Relaxed surfaces of MgLiSb (F-43m)

Miller indices refer to the conventional cell with roughly a = 6.5 Å. A slab's termination, or an adsorbate's site, needn't be the most stable one. Unless it was free, the lattice is the bulk crystal's, which may come from another functional.

A (111) slab (8 Li, 8 Mg and 8 Sb atoms), relaxed in r2SCAN with the first 10 atoms held:
24
Lattice="4.4821 0 0 0 7.7632 0 0 0 28.9584" pbc="T T F"
Sb 0 0 12.649
Sb 2.241 3.882 12.649
Li 0 2.588 13.564
Li 2.241 6.469 13.564
Mg 2.241 1.294 14.479
Mg 0 5.175 14.479
Sb 0 2.588 16.309
Sb 2.241 6.469 16.309
Li 2.241 1.294 17.224
Li 0 5.175 17.224
Mg 0 0.572 7.676
Li 2.241 4.368 8.109
Sb 0 5.769 8.838
Sb 2.241 1.755 8.936
Li 0 0.486 10.187
Mg 0 3.469 10.529
Mg 2.241 6.362 10.642
Mg 0 0.39 18.194
Mg 2.241 3.642 18.185
Mg 2.241 6.404 19.252
Sb 2.241 1.28 19.997
Sb 0 4.97 20.099
Li 0 7.686 21.039
Li 2.241 3.732 21.167

A (111) slab (4 Li, 4 Mg and 4 Sb atoms), relaxed in r2SCAN with the first 4 atoms held:
12
Lattice="4.4821 0 0 -2.241 3.8816 0 0 0 28.0435" pbc="T T F"
Sb 0 0 12.649
Li 0 2.588 13.564
Mg 2.241 1.294 14.479
Sb 0 2.588 16.309
Mg 0 0 7.401
Sb 2.241 1.294 8.705
Li 0 0 9.942
Mg 0 2.588 10.938
Li 2.241 1.294 17.25
Mg 0 0 18.447
Sb 2.241 1.294 19.97
Li 0 0 21.199

A (311) slab (16 Li, 16 Mg and 16 Sb atoms), relaxed in r2SCAN with the first 22 atoms held:
48
Lattice="7.7632 0 0 2.5877 8.5825 0 0 0 29.6093" pbc="T T F"
Li 6.469 2.731 11.46
Li 7.763 7.022 11.46
Sb 3.882 3.511 11.938
Sb 5.175 7.802 11.938
Mg 5.175 0.78 12.894
Mg 6.469 5.072 12.894
Li 2.588 1.56 13.371
Li 3.882 5.852 13.371
Sb 7.763 2.341 13.849
Sb 9.057 6.632 13.849
Mg 2.588 3.901 14.805
Mg 3.882 8.192 14.805
Li 6.469 0.39 15.282
Li 7.763 4.681 15.282
Sb 3.882 1.17 15.76
Sb 5.175 5.462 15.76
Mg 6.469 2.731 16.716
Mg 7.763 7.022 16.716
Li 3.882 3.511 17.194
Li 5.175 7.802 17.194
Sb 0 0 17.671
Sb 1.294 4.291 17.671
Li 5.067 0.815 7.289
Sb 2.565 1.603 7.741
Li 6.647 5.082 7.731
Li 1.914 4.233 7.947
Sb 4.153 5.816 7.896
Mg 3.157 8.366 8.305
Mg 4.582 3.172 9.237
Mg 5.988 7.775 9.263
Sb 6.108 0.505 9.756
Sb 7.885 4.676 10.044
Mg 1.686 2.282 10.478
Mg 2.827 5.772 10.528
Li 2.615 8.58 12.12
Mg 2.418 1.323 18.802
Li 7.729 2.472 19.129
Li 9.216 6.552 19.053
Mg 4.39 6.065 19.503
Sb 5.243 3.251 19.65
Sb 6.66 7.671 19.76
Mg 2.587 3.932 20.325
Mg 6.842 0.256 20.48
Mg 7.482 4.935 20.664
Li 3.896 1.482 21.368
Sb 1.11 1.994 21.55
Sb 2.315 6.314 21.636
Li 4.481 7.954 21.862

A (210) slab (10 Li, 10 Mg and 10 Sb atoms), relaxed in r2SCAN with the first 12 atoms held:
30
Lattice="6.3386 0 0 -3.1693 7.0868 0 0 0 27.7849" pbc="T T F"
Li -1.585 3.543 11.412
Mg 0 1.417 12.121
Sb 3.169 1.417 12.121
Li 1.585 6.378 12.829
Sb 0 4.252 13.538
Mg 3.169 4.252 13.538
Li 1.585 2.126 14.247
Sb 0 0 14.955
Mg 3.169 0 14.955
Li -1.585 4.961 15.664
Mg 0 2.835 16.373
Sb 3.169 2.835 16.373
Li 0.273 1.556 7.044
Sb 3.042 0.908 7.33
Li -1.206 5.535 8.066
Mg 2.753 3.27 9.01
Sb -0.099 3.193 9.257
Mg 4.673 0.825 9.524
Li 1.552 0.841 9.707
Sb 3.167 5.739 10.521
Mg -0.056 5.604 10.918
Li 4.831 0.603 17.105
Sb 0.007 5.724 17.797
Mg 3.584 5.771 18.438
Li 1.631 3.695 18.467
Sb 0.034 1.441 19.187
Mg 3.199 1.582 19.151
Mg -0.655 4.01 20.072
Sb 3.01 4.081 20.768
Li 2.839 6.727 21.205

A (331) slab (20 Li, 20 Mg and 20 Sb atoms), relaxed in r2SCAN with the first 26 atoms held:
60
Lattice="8.9642 0 0 2.241 9.7685 0 0 0 28.8618" pbc="T T F"
Mg 4.482 1.028 11.523
Mg 8.964 1.028 11.523
Sb 2.241 7.712 12.25
Sb 6.723 7.712 12.25
Li 4.482 6.17 12.613
Li 8.964 6.17 12.613
Mg 2.241 4.627 12.977
Mg 6.723 4.627 12.977
Sb 2.241 1.542 13.704
Sb 6.723 1.542 13.704
Li 0 0 14.067
Li 4.482 0 14.067
Mg 4.482 8.226 14.431
Mg 8.964 8.226 14.431
Sb 4.482 5.141 15.158
Sb 8.964 5.141 15.158
Li 2.241 3.599 15.522
Li 6.723 3.599 15.522
Mg 4.482 2.057 15.885
Mg 8.964 2.057 15.885
Sb 2.241 8.74 16.612
Sb 6.723 8.74 16.612
Li 4.482 7.198 16.976
Li 8.964 7.198 16.976
Mg 2.241 5.655 17.339
Mg 6.723 5.655 17.339
Li 8.646 6.319 6.134
Sb 6.303 6.242 7.383
Sb 1.86 6.665 7.596
Li 3.975 5.017 7.915
Li 6.696 9.267 8.009
Mg 2.125 9.14 8.725
Mg 6.741 3.788 8.818
Mg 8.428 6.411 9.137
Sb 6.564 0.902 9.237
Sb 2.314 0.303 9.538
Mg 5.167 7.33 9.824
Li 2.197 2.827 10.013
Mg 2.186 5.834 10.183
Sb 4.457 4.213 10.793
Sb 8.89 4.092 10.905
Li 6.673 2.589 11.236
Li 8.952 8.995 11.446
Sb 6.661 2.632 17.889
Sb 2.02 2.875 18.192
Li 2.927 0.308 18.365
Li 8.987 0.935 18.495
Mg 6.163 0.056 18.827
Li 6.511 7.768 19.419
Mg 2.051 7.873 19.36
Mg 4.496 3.022 19.608
Mg 8.542 3.426 19.715
Sb 4.384 6.103 19.659
Sb 8.718 6.251 19.681
Li 2.061 4.947 20.215
Li 1.954 1.677 20.728
Sb 4.321 0.416 21.022
Sb 8.593 0.34 21.126
Mg 4.293 8.591 21.215
Li 8.651 8.473 21.589

A (111) slab (16 Li, 16 Mg and 16 Sb atoms), relaxed in r2SCAN with the first 20 atoms held:
48
Lattice="4.4821 0 0 0 15.5264 0 0 0 28.9584" pbc="T T F"
Sb 0 0 12.649
Sb 2.241 3.882 12.649
Sb 0 7.763 12.649
Sb 2.241 11.645 12.649
Li 0 2.588 13.564
Li 2.241 6.469 13.564
Li 0 10.351 13.564
Li 2.241 14.233 13.564
Mg 2.241 1.294 14.479
Mg 0 5.175 14.479
Mg 2.241 9.057 14.479
Mg 0 12.939 14.479
Sb 0 2.588 16.309
Sb 2.241 6.469 16.309
Sb 0 10.351 16.309
Sb 2.241 14.233 16.309
Li 2.241 1.294 17.224
Li 0 5.175 17.224
Li 2.241 9.057 17.224
Li 0 12.939 17.224
Li 0 7.663 7.213
Mg 0 15.46 7.624
Li 2.241 3.761 7.977
Sb 2.241 8.799 8.57
Sb 0 5.158 8.714
Sb 2.241 1.227 8.914
Sb 0 13.075 8.978
Mg 2.241 11.404 9.473
Mg 0 7.848 9.873
Li 0 0.126 10.127
Mg 2.241 5.635 10.377
Mg 0 2.98 10.562
Mg 2.241 14.101 10.678
Li 2.241 9.099 11.503
Mg 0 0.097 17.709
Mg 2.241 11.517 17.901
Mg 0 7.719 18.714
Mg 2.241 5.409 18.877
Mg 0 2.814 19.226
Li 0 10.382 19.283
Mg 2.241 14.271 19.298
Sb 2.241 9.095 19.949
Sb 2.241 1.359 20.082
Sb 0 12.91 20.129
Sb 0 5.328 20.447
Li 0 0.07 21.042
Li 2.241 11.542 21.075
Li 2.241 6.813 21.396

A (311) slab (24 Li, 24 Mg and 24 Sb atoms), relaxed in r2SCAN with the first 30 atoms held:
72
Lattice="4.4821 0 0 -2.241 22.2981 0 0 0 29.1316" pbc="T T F"
Sb 2.241 6.081 11.46
Sb 0 13.514 11.46
Sb 2.241 20.947 11.46
Mg 2.241 0.676 12.416
Mg 0 8.108 12.416
Mg 2.241 15.541 12.416
Li 0 5.406 12.894
Li 2.241 12.838 12.894
Li 0 20.271 12.894
Sb 0 2.703 13.371
Sb 2.241 10.136 13.371
Sb 0 17.568 13.371
Mg 2.241 4.73 14.327
Mg 0 12.163 14.327
Mg 2.241 19.595 14.327
Li 2.241 2.027 14.805
Li 0 9.46 14.805
Li 2.241 16.893 14.805
Sb 0 6.757 15.282
Sb 2.241 14.19 15.282
Sb 0 21.622 15.282
Mg 0 1.351 16.238
Mg 2.241 8.784 16.238
Mg 0 16.217 16.238
Li 2.241 6.081 16.716
Li 0 13.514 16.716
Li 2.241 20.947 16.716
Sb 2.241 3.379 17.194
Sb 0 10.811 17.194
Sb 2.241 18.244 17.194
Li 2.015 12.187 6.778
Li 0.015 8.719 7.228
Li 2.453 4.302 7.27
Sb 0.159 5.924 7.285
Sb -0.259 13.761 7.291
Li 1.464 19.221 7.268
Sb -0.859 20.865 7.358
Li 0.933 1.338 7.606
Li -0.366 16.432 7.812
Sb 2.209 9.928 8.379
Mg 2.367 7.015 8.659
Mg 1.257 21.834 8.889
Mg 1.952 14.398 9.033
Mg -0.077 11.6 9.153
Sb 2.72 2.356 9.358
Sb 1.89 17.252 9.378
Mg 0.286 4.461 9.707
Mg -0.612 19.261 9.733
Li -0.186 16.34 10.749
Li 0.29 1.574 10.767
Li 2.217 9.166 10.859
Mg 0 5.422 17.918
Mg -0.001 20.308 17.926
Mg 2.242 12.935 17.957
Li 0.001 2.642 18.739
Li 2.241 10.105 18.713
Li -0.001 17.513 18.741
Sb 2.242 7.28 19.338
Sb 0.004 14.713 19.376
Sb 2.238 22.145 19.359
Mg 2.244 4.521 19.946
Mg 2.237 19.383 19.944
Mg 0.001 11.953 19.952
Mg 0.001 9.092 20.221
Mg 2.241 1.66 20.292
Mg 2.24 16.529 20.31
Li 0.002 6.21 21.002
Li 2.244 13.627 21.033
Li -0.005 21.065 21.001
Sb 0.004 3.483 21.33
Sb 2.243 10.891 21.317
Sb -0.006 18.338 21.34

A (210) slab (12 Li, 12 Mg and 12 Sb atoms), relaxed in RPBE with the first 14 atoms held:
36
Lattice="7.9018 0 0 -2.6339 11.7793 0 0 0 22.976" pbc="T T F"
Li 3.951 0 10.045
Li -1.317 5.89 10.045
Sb 2.634 2.356 10.767
Mg 3.951 5.301 10.767
Sb 5.268 8.245 10.767
Mg -1.317 11.19 10.767
Li 0 1.767 11.488
Li 2.634 7.657 11.488
Mg 5.268 1.178 12.209
Sb 6.585 4.123 12.209
Mg 0 7.068 12.209
Sb 1.317 10.012 12.209
Li 3.951 3.534 12.931
Li -1.317 9.423 12.931
Li 6.97 2.045 7.226
Sb 6.273 4.734 7.544
Li 3.61 5.292 7.57
Sb -0.158 10.523 7.895
Mg -0.63 7.738 8.13
Li 5.175 9.958 8.458
Sb 1.765 6.501 9.186
Mg 2.043 9.365 9.267
Sb 6.578 0.397 9.424
Mg 5.225 2.877 9.484
Mg 0.538 3.941 9.561
Mg 5.003 6.493 13.249
Sb 0.103 0.153 13.604
Mg 3.859 9.46 13.596
Mg 1.583 2.727 13.743
Sb 2.208 5.725 13.703
Mg 0.162 11.399 14.447
Li -0.42 5.622 14.802
Sb 4.008 1.97 15.147
Sb 6.041 8.075 15.289
Li 6.271 0.756 15.534
Li 3.692 6.726 15.825
